Relaxed surfaces of CaTl2P2 (P63/mmc)

Miller indices refer to the conventional cell with roughly a = 4.1 Å, c = 17.7 Å. A slab's termination, or an adsorbate's site, needn't be the most stable one. Unless it was free, the lattice is the bulk crystal's, which may come from another functional.

A (0001) slab (4 Ca, 8 P and 8 Tl atoms), relaxed in RPBE:
20
Lattice="4.2472 0 0 0 7.3563 0 0 0 30.0553" pbc="T T F"
Tl 4.236 5.083 6.866
Tl 2.112 1.183 8.12
P 4.236 2.624 8.622
P 2.112 6.078 8.77
Ca 2.112 3.778 10.545
Ca 4.236 7.206 10.525
P 2.112 1.221 12.253
P 4.236 4.879 12.323
Tl 4.236 2.413 13.497
Tl 2.112 6.139 13.597
Tl 4.236 2.461 16.472
Tl 2.112 6.091 16.571
P 2.112 1.2 17.745
P 4.236 4.899 17.816
Ca 4.236 0.1 19.524
Ca 2.112 3.528 19.544
P 4.236 2.4 21.299
P 2.112 6.302 21.446
Tl 4.236 4.861 21.948
Tl 2.112 1.405 23.203

A (0001) slab (4 Ca, 8 P and 8 Tl atoms), relaxed in r2SCAN:
20
Lattice="4.1443 0 0 0 7.1782 0 0 0 29.7789" pbc="T T F"
Tl 4.133 2.238 6.881
Tl 2.061 6.062 8.12
P 4.133 4.639 8.604
P 2.061 1.292 8.748
Ca 4.133 0.155 10.493
Ca 2.061 3.535 10.499
P 2.061 6.012 12.204
P 4.133 2.446 12.269
Tl 4.133 4.849 13.444
Tl 2.061 1.215 13.493
Tl 2.061 1.26 16.35
Tl 4.133 4.804 16.3
P 2.061 6.036 17.525
P 4.133 2.423 17.589
Ca 2.061 3.744 19.301
Ca 4.133 7.124 19.295
P 4.133 4.881 21.046
P 2.061 1.05 21.19
Tl 4.133 2.472 21.674
Tl 2.061 5.827 22.913

A (10-10) slab (6 Ca, 12 P and 12 Tl atoms), relaxed in r2SCAN:
30
Lattice="4.1443 0 0 0 17.6143 0 0 0 26.9837" pbc="T T F"
Tl 2.072 2.879 7.714
Tl 2.072 5.928 7.714
P 0 1.529 8.686
P 0 7.278 8.686
Ca 2.072 8.916 10.043
Ca 2.072 17.505 10.043
Tl 0 2.963 11.048
Tl 0 5.844 11.048
P 0 10.537 11.12
P 0 15.884 11.12
Tl 2.072 11.763 12.213
Tl 2.072 14.659 12.213
P 2.072 1.804 12.266
P 2.072 7.003 12.266
Ca 0 0 13.492
Ca 0 8.807 13.492
P 2.072 10.611 14.718
P 2.072 15.81 14.718
Tl 2.072 2.956 14.77
Tl 2.072 5.851 14.77
P 0 1.73 15.863
P 0 7.077 15.863
Tl 0 11.77 15.935
Tl 0 14.651 15.935
Ca 2.072 0.109 16.941
Ca 2.072 8.698 16.941
P 0 10.337 18.298
P 0 16.085 18.298
Tl 2.072 11.686 19.27
Tl 2.072 14.735 19.27
